Relaxed crystal structures

Ti3ON (R3c), relaxed in LDA:
{"group": "R3c", "cell": {"a": 5.07, "c": 14.281}, "sites": [["Ti", "18b", 0.0024, 0.3269, 0], ["O", "6a", 0, 0, 0.0902], ["N", "6a", 0, 0, 0.4112]]}

La3ZnN (Pnma), relaxed in r2SCAN:
{"group": "Pnma", "cell": {"a": 7.255, "b": 10.084, "c": 7.066}, "sites": [["La", "4c", 0.0092, 0.25, 0.0898], ["La", "8d", 0.2361, 0.0435, 0.7345], ["Zn", "4c", 0.4834, 0.25, 0.9829], ["N", "4a", 0, 0, 0]]}

La3ZnN (Pm-3m), relaxed in r2SCAN:
{"group": "Pm-3m", "cell": {"a": 5.079}, "sites": [["La", "3c", 0, 0.5, 0.5], ["Zn", "1a", 0, 0, 0], ["N", "1b", 0.5, 0.5, 0.5]]}

Ti3ON (Imm2), relaxed in LDA:
{"group": "Imm2", "cell": {"a": 2.94, "b": 4.092, "c": 8.916}, "sites": [["Ti", "2b", 0, 0.5, 0], ["Ti", "2b", 0, 0.5, 0.314], ["Ti", "2b", 0, 0.5, 0.6668], ["O", "2a", 0, 0, 0.3323], ["N", "2a", 0, 0, 0.6575]]}
